Relaxed crystal structures

HfZnAl (Imma), relaxed in OFR2:
{"group": "Imma", "cell": {"a": 5.127, "b": 5.222, "c": 7.281}, "sites": [["Hf", "4e", 0, 0.25, 0.6263], ["Zn", "4c", 0.25, 0.25, 0.25], ["Al", "4a", 0, 0, 0]]}

HfAl2 (I41/amd), relaxed in r2SCAN:
{"group": "I4_1/amd", "origin": 1, "cell": {"a": 4.08, "c": 25.106}, "sites": [["Hf", "8e", 0, 0, 0.0773], ["Al", "8e", 0, 0, 0.2503], ["Al", "8e", 0, 0, 0.414]]}
